Relaxed structures: R-3m Sb(0001) on Pm-3m TbHg(110)

5 cells of Sb(0001) on 4 of TbHg(110), with [10-10] along [001]; the film is strained by −1.5% and −3.5% in the plane and +3.3% along its normal. The learned potential PET-MAD placed the film on the substrate, for up to three pairs of terminations. DFT then relaxed up to 6 Å on each side of the interface, with the rest of the substrate held and the rest of the film rigid, and the same atoms of each slab alone.

The interface (Hg20Sb40Tb20), relaxed in r2SCAN+rVV10:
80
Lattice="-7.3893 0 0 -3.6946 -10.45 0 0 0 40.32" pbc="T T F"
Hg -9.242 -7.846 7.063
Hg -5.548 -7.846 7.063
Tb -7.393 -5.236 7.089
Tb -3.698 -5.236 7.089
Hg -5.548 -2.621 7.063
Hg -1.853 -2.621 7.063
Tb -3.698 -0.011 7.089
Tb -0.003 -0.011 7.089
Tb -7.387 -7.848 9.693
Tb -3.692 -7.848 9.693
Hg -5.544 -5.229 9.666
Hg -1.85 -5.229 9.666
Tb -7.387 -2.623 9.693
Tb -3.692 -2.623 9.693
Hg -5.544 -0.004 9.666
Hg -1.85 -0.004 9.666
Hg -9.237 -7.838 12.301
Hg -5.542 -7.838 12.301
Tb -7.389 -5.225 12.301
Tb -3.695 -5.225 12.301
Hg -5.542 -2.612 12.301
Hg -1.847 -2.612 12.301
Tb -3.695 0 12.301
Tb 0 0 12.301
Tb -3.75 -7.844 14.782
Tb -7.394 -7.838 14.915
Tb -7.436 -2.658 14.889
Tb -3.749 -2.572 14.873
Hg -9.188 -5.211 15.025
Hg -5.592 -10.416 15.063
Hg -5.586 -5.261 15.062
Hg -5.496 -0.027 15.051
Hg -9.491 -7.86 17.144
Hg -5.383 -7.826 17.349
Hg -5.65 -2.792 17.3
Hg -1.99 -2.409 17.282
Tb -3.627 -5.145 17.591
Tb -7.336 -0.088 17.611
Tb -7.335 -10.169 17.942
Tb -7.329 -5.457 17.944
Sb -8.723 -7.758 19.878
Sb -1.458 -3.562 19.903
Sb -5.164 -1.555 19.91
Sb -5.06 -9.845 20.253
Sb -5.061 -5.694 20.264
Sb -7.545 -9.851 21.69
Sb -3.698 -7.768 21.709
Sb -7.535 -5.68 21.733
Sb -3.775 -3.529 21.681
Sb -7.479 -1.578 21.674
Sb -6.205 -7.757 23.907
Sb -6.194 -3.6 23.947
Sb -9.899 -9.869 23.984
Sb -2.509 -5.655 23.981
Sb -2.494 -1.474 23.965
Sb -4.936 -9.849 25.55
Sb -8.63 -7.759 25.55
Sb -4.936 -5.669 25.55
Sb -8.63 -3.579 25.55
Sb -4.936 -1.489 25.55
Sb -7.41 -9.844 27.885
Sb -3.715 -7.754 27.885
Sb -7.41 -5.664 27.885
Sb -3.715 -3.574 27.885
Sb -7.41 -1.484 27.885
Sb -9.853 -9.845 29.428
Sb -6.158 -7.755 29.428
Sb -2.463 -5.665 29.428
Sb -6.158 -3.575 29.428
Sb -2.463 -1.485 29.428
Sb -4.902 -9.842 31.823
Sb -8.597 -7.752 31.823
Sb -4.902 -5.662 31.823
Sb -8.597 -3.572 31.823
Sb -4.902 -1.482 31.823
Sb -7.355 -9.844 33.374
Sb -3.66 -7.754 33.374
Sb -7.355 -5.664 33.374
Sb -3.66 -3.574 33.374
Sb -7.355 -1.484 33.374

The strained slab of R-3m Sb(0001) alone (Sb40), relaxed in r2SCAN+rVV10:
40
Lattice="-7.3893 0 0 -3.6946 -10.45 0 0 0 26.88" pbc="T T F"
Sb -5.036 -9.868 6.795
Sb -8.731 -7.778 6.796
Sb -5.036 -5.688 6.796
Sb -1.342 -3.598 6.795
Sb -5.036 -1.508 6.795
Sb -7.496 -9.865 8.347
Sb -3.802 -7.775 8.348
Sb -7.497 -5.684 8.348
Sb -3.802 -3.595 8.347
Sb -7.497 -1.505 8.347
Sb -9.916 -9.865 10.727
Sb -6.221 -7.775 10.727
Sb -2.526 -5.685 10.727
Sb -6.221 -3.595 10.727
Sb -2.526 -1.505 10.727
Sb -4.986 -9.861 12.275
Sb -8.68 -7.771 12.275
Sb -4.986 -5.681 12.275
Sb -1.291 -3.591 12.275
Sb -4.986 -1.501 12.275
Sb -7.46 -9.856 14.61
Sb -3.765 -7.766 14.61
Sb -7.46 -5.676 14.61
Sb -3.765 -3.586 14.61
Sb -7.46 -1.496 14.61
Sb -9.903 -9.857 16.153
Sb -6.208 -7.767 16.153
Sb -2.514 -5.677 16.153
Sb -6.208 -3.587 16.153
Sb -2.514 -1.497 16.153
Sb -4.952 -9.854 18.548
Sb -8.647 -7.764 18.548
Sb -4.952 -5.674 18.548
Sb -8.647 -3.584 18.548
Sb -4.952 -1.494 18.548
Sb -7.405 -9.856 20.099
Sb -3.711 -7.766 20.099
Sb -7.405 -5.676 20.099
Sb -3.711 -3.586 20.099
Sb -7.405 -1.496 20.099
